Relaxed crystal structures

NaBF4 (P6222), relaxed in r2SCAN+rVV10:
{"group": "P6_222", "cell": {"a": 6.721, "c": 6.133}, "sites": [["Na", "3c", 0.5, 0, 0], ["B", "3d", 0.5, 0, 0.5], ["F", "12k", 0.4478, 0.136, 0.3655]]}

NaLi(BF4)2 (P-4), relaxed in r2SCAN+rVV10:
{"group": "P-4", "cell": {"a": 4.816, "c": 7.947}, "sites": [["Li", "1a", 0, 0, 0], ["Na", "1d", 0.5, 0.5, 0.5], ["B", "2g", 0, 0.5, 0.2165], ["F", "4h", 0.1384, 0.3058, 0.1156], ["F", "4h", 0.1916, 0.6397, 0.3184]]}

NaBF4 (I-4), relaxed in r2SCAN+rVV10:
{"group": "I-4", "cell": {"a": 5.676, "c": 4.223}, "sites": [["Na", "2a", 0, 0, 0], ["B", "2c", 0, 0.5, 0.25], ["F", "8g", 0.1585, 0.3737, 0.0608]]}

NaCa(BF4)3 (P312), relaxed in r2SCAN+rVV10:
{"group": "P312", "cell": {"a": 8.668, "c": 4.36}, "sites": [["Ca", "1c", "1/3", "2/3", 0], ["Na", "1e", "2/3", "1/3", 0], ["B", "3k", 0.5022, 0.4978, 0.5], ["F", "6l", 0.534, 0.6447, 0.3081], ["F", "6l", 0.4604, 0.3545, 0.3123]]}

KNa2(BF4)3 (C222), relaxed in r2SCAN+rVV10:
{"group": "C222", "cell": {"a": 6.701, "b": 12.561, "c": 6.323}, "sites": [["K", "2a", 0, 0, 0], ["Na", "4k", 0.25, 0.25, 0.6601], ["B", "2d", 0, 0, 0.5], ["B", "4k", 0.25, 0.25, 0.1609], ["F", "8l", 0.8782, 0.0649, 0.3735], ["F", "8l", 0.2323, 0.1611, 0.0306], ["F", "8l", 0.0832, 0.2612, 0.2941]]}

NaB2F7 (P1), relaxed in r2SCAN+rVV10:
{"group": "P1", "cell": {"a": 6.892, "b": 6.73, "c": 6.777, "alpha": 42.69, "beta": 39.99, "gamma": 38.33}, "sites": [["Na", "1a", 0.5, 0.5, 0.5], ["B", "1a", 0.0484, 0.1076, 0.0561], ["B", "1a", 0.823, 0.9203, 1.0371], ["F", "1a", 0.0633, 0.8518, 0.0779], ["F", "1a", 0.3284, 0.1448, 0.7707], ["F", "1a", 0.7309, 0.3977, 0.0708], ["F", "1a", 0.0749, 0.9544, 0.327], ["F", "1a", 0.5238, 0.9414, 0.3245], ["F", "1a", 0.0105, 0.6351, 0.9826], ["F", "1a", 0.7744, 0.2103, 0.7758]]}

NaB2F7 (P21), relaxed in r2SCAN+rVV10:
{"group": "P2_1", "cell": {"a": 4.901, "b": 8.19, "c": 7.259, "beta": 114.96}, "sites": [["Na", "2a", 0.2184, 0.25, 0.2251], ["B", "2a", 0.8548, 0.4805, 0.4342], ["B", "2a", 0.5604, 0.0836, 0.9543], ["F", "2a", 0.3628, 0.0773, 0.0415], ["F", "2a", 0.7343, 0.2207, 0.0009], ["F", "2a", 0.7184, 0.9429, 0.9733], ["F", "2a", 0.6396, 0.6035, 0.2792], ["F", "2a", 0.6926, 0.3406, 0.4156], ["F", "2a", 0.0905, 0.4594, 0.3827], ["F", "2a", 0.9311, 0.5584, 0.6155]]}

NaB2F7 (Cmcm), relaxed in r2SCAN+rVV10:
{"group": "Cmcm", "cell": {"a": 5.677, "b": 8.398, "c": 11.594}, "sites": [["Na", "4a", 0, 0, 0], ["B", "8f", 0, 0.3785, 0.1307], ["F", "4c", 0, 0.2956, 0.25], ["F", "8f", 0, 0.2552, 0.0539], ["F", "16h", 0.2011, 0.4677, 0.1271]]}

NaB2F7 (C2/c), relaxed in r2SCAN+rVV10:
{"group": "C2/c", "cell": {"a": 5.575, "b": 8.545, "c": 11.275, "beta": 96.56}, "sites": [["Na", "4a", 0, 0, 0], ["B", "8f", 0.0377, 0.3712, 0.1307], ["F", "4e", 0, 0.2904, 0.25], ["F", "8f", 0.0058, 0.2525, 0.0495], ["F", "8f", 0.1372, 0.4841, 0.3861], ["F", "8f", 0.2334, 0.0697, 0.8548]]}
